Relaxed structures from a DFT study of these cases:
- As in place of one Si atom 0.4 Å below the Sc-terminated ScSi(010) surface; axes c < a < b
- As in place of one Si atom 2.1 Å below the Sc-terminated ScSi(010) surface; axes c < a < b
- As in place of one Si atom 5.4 Å below the Sc-terminated ScSi(010) surface; axes c < a < b

They can include metastable forms, forms that only their symmetry keeps from distorting, and reference structures, such as a clean host or a free molecule. Many lattices were held, and may come from another functional. Learned potentials proposed many of the starting structures, and made any amorphous part.

A slab (1 As, 24 Sc and 23 Si atoms), relaxed in rev-vdW-DF2 with the first 16 atoms held:
48
Lattice="7.9506 0 0 -3.9753 7.3165 0 0 0 26.1" pbc="T T F"
Sc 1.988 2.744 5.5
Sc 5.963 2.744 5.5
Sc -1.988 6.402 5.5
Sc 1.988 6.402 5.5
Si 0 0.915 6.062
Si 3.975 0.915 6.062
Si 0 4.573 6.062
Si 3.975 4.573 6.062
Si 0 2.744 7.682
Si 3.975 2.744 7.682
Si 0 6.402 7.682
Si 3.975 6.402 7.682
Sc 1.988 0.915 8.244
Sc 5.963 0.915 8.244
Sc -1.988 4.573 8.244
Sc 1.988 4.573 8.244
Sc -0.001 2.744 10.426
Sc 3.974 2.742 10.426
Sc -0.001 6.401 10.431
Sc 3.974 6.401 10.43
Si 1.986 0.912 10.997
Si 5.962 0.912 10.997
Si -1.989 4.574 10.997
Si 1.986 4.574 10.997
Si 1.987 2.743 12.596
Si 5.962 2.743 12.597
Si -1.988 6.401 12.621
Si 1.986 6.401 12.621
Sc -0.001 0.913 13.173
Sc 3.974 0.9 13.174
Sc -0.001 4.586 13.174
Sc 3.974 4.574 13.173
Sc 1.986 2.746 15.349
Sc 5.961 2.746 15.349
Sc -2.024 6.404 15.406
Sc 2.021 6.404 15.406
Si 3.974 0.897 15.921
Si -0.002 0.966 15.885
Si 3.974 4.525 15.884
Si -0.001 4.595 15.92
Si 3.974 2.719 17.568
Si -0.001 2.772 17.566
Si -0.001 6.405 17.609
Sc 1.964 0.926 18.002
Sc 5.984 0.926 18.002
Sc -2.011 4.566 18.002
Sc 2.008 4.566 18.002
As 3.974 6.404 18.161

A slab (1 As, 24 Sc and 23 Si atoms), relaxed in rev-vdW-DF2 with the first 16 atoms held:
48
Lattice="7.9506 0 0 -3.9753 7.3165 0 0 0 26.1" pbc="T T F"
Sc 1.988 2.744 5.5
Sc 5.963 2.744 5.5
Sc -1.988 6.402 5.5
Sc 1.988 6.402 5.5
Si 0 0.915 6.062
Si 3.975 0.915 6.062
Si 0 4.573 6.062
Si 3.975 4.573 6.062
Si 0 2.744 7.682
Si 3.975 2.744 7.682
Si 0 6.402 7.682
Si 3.975 6.402 7.682
Sc 1.988 0.915 8.244
Sc 5.963 0.915 8.244
Sc -1.988 4.573 8.244
Sc 1.988 4.573 8.244
Sc -0.002 2.742 10.431
Sc 3.974 2.739 10.426
Sc -0.002 6.404 10.431
Sc 3.974 6.406 10.426
Si 1.986 0.915 11.002
Si 5.961 0.915 11.002
Si -1.986 4.573 10.993
Si 1.983 4.572 10.993
Si 1.985 2.742 12.612
Si 5.962 2.743 12.612
Si -1.989 6.402 12.613
Si 1.985 6.402 12.613
Sc 3.973 4.572 13.115
Sc -0.002 0.923 13.19
Sc 3.973 0.905 13.19
Sc -0.002 4.572 13.176
Sc 1.996 2.729 15.379
Sc 5.95 2.729 15.379
Sc -2.001 6.414 15.379
Sc 1.996 6.414 15.379
As 3.973 4.571 15.783
Si -0.003 4.572 15.917
Si -0.003 0.917 15.954
Si 3.973 0.908 15.953
Si -0.003 2.758 17.604
Si -0.002 6.384 17.605
Si 3.973 2.691 17.741
Si 3.972 6.451 17.742
Sc 1.985 0.913 18.03
Sc 5.96 0.913 18.031
Sc -2.021 4.571 17.973
Sc 2.016 4.571 17.973

A slab (1 As, 24 Sc and 23 Si atoms), relaxed in rev-vdW-DF2 with the first 16 atoms held:
48
Lattice="7.9506 0 0 -3.9753 7.3165 0 0 0 26.1" pbc="T T F"
Sc 1.988 2.744 5.5
Sc 5.963 2.744 5.5
Sc -1.988 6.402 5.5
Sc 1.988 6.402 5.5
Si 0 0.915 6.062
Si 3.975 0.915 6.062
Si 0 4.573 6.062
Si 3.975 4.573 6.062
Si 0 2.744 7.682
Si 3.975 2.744 7.682
Si 0 6.402 7.682
Si 3.975 6.402 7.682
Sc 1.988 0.915 8.244
Sc 5.963 0.915 8.244
Sc -1.988 4.573 8.244
Sc 1.988 4.573 8.244
Sc 0.011 2.744 10.437
Sc 3.96 2.744 10.436
Sc -0.002 6.402 10.43
Sc 3.973 6.402 10.43
Si 1.986 0.864 10.946
Si 1.986 4.624 10.946
Si 5.961 0.923 11.004
Si -1.99 4.565 11.004
Si 5.96 2.745 12.625
Si -1.991 6.399 12.615
Si 1.985 6.405 12.615
As 1.985 2.744 12.715
Sc -0.003 0.905 13.188
Sc 3.973 0.905 13.188
Sc -0.003 4.583 13.188
Sc 3.973 4.583 13.188
Sc 1.984 2.743 15.429
Sc 5.959 2.743 15.381
Sc -1.991 6.398 15.38
Sc 1.984 6.405 15.38
Si -0.003 0.914 15.932
Si 3.971 0.914 15.932
Si -0.003 4.572 15.932
Si 3.971 4.572 15.932
Si -0.005 2.743 17.613
Si 3.974 2.743 17.613
Si -0.003 6.402 17.607
Si 3.972 6.402 17.608
Sc 1.984 0.912 18.015
Sc 5.96 0.913 18.007
Sc -1.991 4.575 18.006
Sc 1.984 4.576 18.014
